Relaxed surfaces of YAs (F-43m)

Miller indices refer to the conventional cell with roughly a = 6.3 Å. A slab's termination, or an adsorbate's site, needn't be the most stable one. Unless it was free, the lattice is the bulk crystal's, which may come from another functional.

A (110) slab (7 As and 7 Y atoms), relaxed in r2SCAN:
14
Lattice="4.5631 0 0 0 6.4532 0 0 0 28.9893" pbc="T T F"
As 2.282 1.629 7.61
Y 0 0.175 7.884
Y 2.282 3.175 9.889
As 0 4.806 9.94
As 2.282 1.583 12.204
Y 0 6.421 12.225
Y 2.282 3.188 14.495
As 0 4.798 14.495
As 2.282 1.583 16.786
Y 0 6.421 16.764
As 0 4.806 19.049
Y 2.282 3.175 19.1
Y 0 0.175 21.106
As 2.282 1.629 21.38

A (331) slab (11 As and 11 Y atoms), relaxed in r2SCAN with the first 10 atoms held:
22
Lattice="4.5631 0 0 2.2815 9.945 0 0 0 30.4747" pbc="T T F"
As 2.282 2.617 12.091
Y 4.563 1.047 12.461
As 4.563 6.281 13.572
Y 2.282 4.711 13.942
As 0 0 15.052
Y 4.563 8.375 15.422
As 2.282 3.664 16.533
Y 4.563 2.094 16.903
As 4.563 7.328 18.013
Y 2.282 5.758 18.383
As 2.286 1.397 7.688
Y 4.567 0.069 8.204
As 4.567 5.171 9.158
Y 2.285 3.622 9.415
As 2.283 8.854 10.693
Y 4.564 7.242 10.924
As 4.562 1.09 19.509
Y 4.562 9.466 19.814
As 2.276 4.727 21.123
Y 4.557 3.183 21.178
Y 2.274 7.345 22.194
As 4.556 8.776 22.502

A (210) slab (22 As and 22 Y atoms), relaxed in r2SCAN with the first 22 atoms held:
44
Lattice="7.9035 0 0 -2.6345 11.7818 0 0 0 31.1727" pbc="T T F"
Y 3.952 5.302 11.979
Y -1.317 11.193 11.979
As 0 1.767 12.7
As 2.634 7.658 12.7
Y 5.269 1.178 13.422
Y 0 7.069 13.422
As 3.952 3.535 14.143
As -1.317 9.425 14.143
Y 1.317 2.945 14.865
Y 3.952 8.836 14.865
As 0 5.302 15.586
As 2.634 11.193 15.586
Y 5.269 4.713 16.308
Y 0 10.604 16.308
As 1.317 1.178 17.029
As 3.952 7.069 17.029
Y 6.586 0.589 17.751
Y 1.317 6.48 17.751
As 5.269 2.945 18.472
As 0 8.836 18.472
Y 2.634 2.356 19.194
Y 5.269 8.247 19.194
Y -2.357 11.612 8.176
As 6.749 2.078 8.427
As 0.136 10.272 8.486
Y 4.158 1.448 9.235
Y -1.454 8.095 9.254
As 2.842 3.776 9.908
As 4.656 9.916 10.079
Y 0.134 3.493 10.457
Y 2.053 9.329 10.545
As -1.204 6.044 11.076
As 1.303 11.718 11.517
As 3.583 10.33 19.545
As 1.298 4.888 20.086
Y 0.969 10.501 20.41
Y 6.43 4.186 20.743
As 1.755 0.627 21.342
As 5.121 6.62 21.413
Y 2.515 7.216 21.407
Y 4.409 11.337 21.975
As 5.727 1.938 22.378
As 2.024 9.746 22.909
Y 3.682 0.537 23.321

A (311) slab (16 As and 16 Y atoms), relaxed in r2SCAN with the first 14 atoms held:
32
Lattice="7.9035 0 0 2.6345 8.7376 0 0 0 30.8657" pbc="T T F"
As 6.586 2.78 12.028
As 7.903 7.149 12.028
Y 5.269 0.794 13.487
Y 6.586 5.163 13.487
As 2.634 1.589 13.974
As 3.952 5.957 13.974
Y 2.634 3.972 15.433
Y 3.952 8.34 15.433
As 6.586 0.397 15.919
As 7.903 4.766 15.919
Y 6.586 2.78 17.379
Y 7.903 7.149 17.379
As 3.952 3.574 17.865
As 5.269 7.943 17.865
As 5.393 1.07 8.358
Y 7.97 1.926 8.538
As 7.41 4.733 8.715
Y 6.769 7.597 9.506
Y 4.972 3.365 9.748
As 2.013 4.048 9.891
As 4.044 8.458 9.963
Y 2.603 6.431 11.414
Y 1.326 1.962 11.677
Y 3.3 6.279 18.884
Y 2.679 1.498 19.291
As 7.939 2.347 20.035
As 8.454 6.254 19.987
Y 5.731 4.192 20.518
Y 6.065 0.329 20.796
Y 2.06 4.226 21.462
As 4.065 6.106 21.488
As 4.098 2.108 21.626

A (210) slab (33 As and 33 Y atoms), relaxed in r2SCAN with the first 36 atoms held:
66
Lattice="7.9035 0 0 0 17.6728 0 0 0 31.8942" pbc="T T F"
As 0 1.767 11.979
As 2.634 7.658 11.979
As 5.269 13.549 11.979
Y 5.269 1.178 12.7
Y 0 7.069 12.7
Y 2.634 12.96 12.7
As 3.952 3.535 13.422
As 6.586 9.425 13.422
As 1.317 15.316 13.422
Y 1.317 2.945 14.143
Y 3.952 8.836 14.143
Y 6.586 14.727 14.143
As 0 5.302 14.865
As 2.634 11.193 14.865
As 5.269 17.084 14.865
Y 5.269 4.713 15.586
Y 0 10.604 15.586
Y 2.634 16.495 15.586
As 1.317 1.178 16.308
As 3.952 7.069 16.308
As 6.586 12.96 16.308
Y 6.586 0.589 17.029
Y 1.317 6.48 17.029
Y 3.952 12.371 17.029
As 5.269 2.945 17.751
As 0 8.836 17.751
As 2.634 14.727 17.751
Y 2.634 2.356 18.472
Y 5.269 8.247 18.472
Y 0 14.138 18.472
As 1.317 4.713 19.194
As 3.952 10.604 19.194
As 6.586 16.495 19.194
Y 6.586 4.124 19.915
Y 1.317 10.015 19.915
Y 3.952 15.905 19.915
As 0.578 1.398 8.282
Y 6.116 6.375 8.628
As 4.063 4.511 8.99
As 7.245 17.148 8.979
As 5.682 8.896 9.527
Y 6.178 2.355 9.61
Y 2.976 9.428 10.005
Y 1.989 2.948 10.206
Y 5.304 15.882 10.276
As 3.765 0.513 10.434
As 1.487 11.641 10.543
As 7.426 5.074 10.637
Y 6.753 11.06 11.166
Y 1.19 17.1 11.153
Y 4.524 5.572 11.533
As 7.733 12.126 20.374
As 2.741 0.724 20.636
As 4.986 6.85 20.798
Y 2.956 12.754 20.857
Y 2.243 6.504 21.15
Y 0.118 17.56 21.399
Y 5.973 9.98 21.567
As 1.553 15.053 21.945
As 6.938 2.417 21.986
As 0.535 8.469 21.99
Y 6.721 14.068 21.967
Y 4.62 1.228 22.529
As 4.76 12.189 23.024
As 5.665 16.449 23.012
Y 3.683 14.665 23.59
